Relaxed structures: Fe2CoGe

Films of Fe2CoGe with (110) faces were cut to different thicknesses. Each has the bulk's composition, and bare surfaces. The in-plane lattice was held at the bulk's, and all atoms relaxed.

Fe2CoGe (F-43m), spin-polarized, relaxed in r2SCAN+rVV10:
{"group": "F-43m", "cell": {"a": 5.669}, "sites": [["Co", "4b", 0, 0, 0.5], ["Fe", "4a", 0, 0, 0], ["Fe", "4c", 0.25, 0.25, 0.25], ["Ge", "4d", 0.25, 0.25, 0.75]]}

The (110) surface of Fe2CoGe (F-43m), 4.0 Å film, spin-polarized, relaxed in r2SCAN:
8
Lattice="5.6876 0 0 0 4.0217 0 0 0 14.9912" pbc="T T F"
Ge 1.358 0 6.351
Fe 2.811 2.011 6.394
Fe 4.36 0 6.555
Co 0.002 2.011 6.607
Co 2.846 0 8.384
Fe 1.516 2.011 8.436
Fe 5.655 0 8.597
Ge 4.202 2.011 8.64

The (110) surface of Fe2CoGe (F-43m), 4.0 Å film, spin-polarized, relaxed in PBEsol:
8
Lattice="5.6318 0 0 0 3.9823 0 0 0 14.9912" pbc="T T F"
Ge 1.371 0 6.306
Fe 4.264 0 6.439
Fe 2.774 1.991 6.587
Co 0.038 1.991 6.684
Co 2.854 0 8.308
Fe 5.59 0 8.404
Fe 1.448 1.991 8.553
Ge 4.187 1.991 8.685

The (110) surface of Fe2CoGe (F-43m), 4.0 Å film, spin-polarized, relaxed in r2SCAN+rVV10:
8
Lattice="5.6687 0 0 0 4.0084 0 0 0 14.9912" pbc="T T F"
Ge 1.354 0 6.349
Fe 2.803 2.004 6.396
Fe 4.344 0 6.553
Co 0.002 2.004 6.609
Co 2.837 0 8.382
Fe 1.509 2.004 8.438
Fe 5.637 0 8.595
Ge 4.188 2.004 8.642

The (110) surface of Fe2CoGe (F-43m), 6.0 Å film, spin-polarized, relaxed in r2SCAN:
12
Lattice="5.6876 0 0 0 4.0217 0 0 0 16.9824" pbc="T T F"
Ge 1.379 0 6.332
Fe 2.803 2.011 6.352
Fe 4.295 0 6.547
Co 0.017 2.011 6.566
Fe 0.043 0 8.491
Co 2.835 0 8.491
Fe 1.487 2.011 8.491
Ge 4.242 2.011 8.491
Fe 4.295 0 10.436
Co 0.017 2.011 10.416
Fe 2.803 2.011 10.631
Ge 1.379 0 10.651

The (110) surface of Fe2CoGe (F-43m), 6.0 Å film, spin-polarized, relaxed in PBEsol:
12
Lattice="5.6318 0 0 0 3.9823 0 0 0 16.9824" pbc="T T F"
Ge 1.372 0 6.369
Fe 4.235 0 6.539
Fe 2.791 1.991 6.48
Co 0.023 1.991 6.6
Fe 0.026 0 8.491
Co 2.812 0 8.491
Fe 1.449 1.991 8.491
Ge 4.214 1.991 8.491
Fe 4.235 0 10.443
Co 0.023 1.991 10.382
Fe 2.791 1.991 10.503
Ge 1.372 0 10.613

The (110) surface of Fe2CoGe (F-43m), 6.0 Å film, spin-polarized, relaxed in r2SCAN+rVV10:
12
Lattice="5.6687 0 0 0 4.0084 0 0 0 16.9824" pbc="T T F"
Ge 1.373 0 6.341
Fe 2.795 2.004 6.36
Fe 4.28 0 6.549
Co 0.018 2.004 6.573
Fe 0.041 0 8.491
Co 2.826 0 8.491
Fe 1.482 2.004 8.491
Ge 4.229 2.004 8.491
Fe 4.28 0 10.434
Co 0.018 2.004 10.409
Ge 1.373 0 10.642
Fe 2.795 2.004 10.623

The (110) surface of Fe2CoGe (F-43m), 8.0 Å film, spin-polarized, relaxed in r2SCAN:
16
Lattice="5.6876 0 0 0 4.0217 0 0 0 18.9736" pbc="T T F"
Ge 1.374 0 6.318
Fe 2.785 2.011 6.363
Fe 4.306 0 6.521
Co 0.007 2.011 6.54
Co 2.847 0 8.439
Fe 0.022 0 8.463
Fe 1.453 2.011 8.483
Ge 4.268 2.011 8.494
Ge 1.424 0 10.48
Fe 4.297 0 10.49
Co 0.004 2.011 10.535
Fe 2.866 2.011 10.511
Co 2.851 0 12.434
Fe 1.463 2.011 12.452
Fe 5.628 0 12.611
Ge 4.217 2.011 12.656

The (110) surface of Fe2CoGe (F-43m), 8.0 Å film, spin-polarized, relaxed in PBEsol:
16
Lattice="5.6318 0 0 0 3.9823 0 0 0 18.9736" pbc="T T F"
Ge 1.377 0 6.359
Fe 4.234 0 6.512
Fe 2.774 1.991 6.522
Co 0.028 1.991 6.604
Fe 0.016 0 8.461
Co 2.815 0 8.453
Fe 1.426 1.991 8.517
Ge 4.226 1.991 8.512
Ge 1.41 0 10.462
Fe 4.242 0 10.456
Co 0 1.991 10.52
Fe 2.832 1.991 10.513
Co 2.844 0 12.37
Fe 5.59 0 12.452
Fe 1.418 1.991 12.462
Ge 4.193 1.991 12.614

The (110) surface of Fe2CoGe (F-43m), 8.0 Å film, spin-polarized, relaxed in r2SCAN+rVV10:
16
Lattice="5.6687 0 0 0 4.0084 0 0 0 18.9736" pbc="T T F"
Ge 1.37 0 6.329
Fe 2.777 2.004 6.375
Fe 4.291 0 6.524
Co 0.009 2.004 6.547
Co 2.837 0 8.441
Fe 0.021 0 8.466
Fe 1.446 2.004 8.49
Ge 4.255 2.004 8.497
Ge 1.42 0 10.476
Fe 4.281 0 10.484
Co 0.003 2.004 10.533
Fe 2.856 2.004 10.507
Co 2.844 0 12.426
Fe 1.457 2.004 12.449
Fe 5.611 0 12.598
Ge 4.204 2.004 12.645
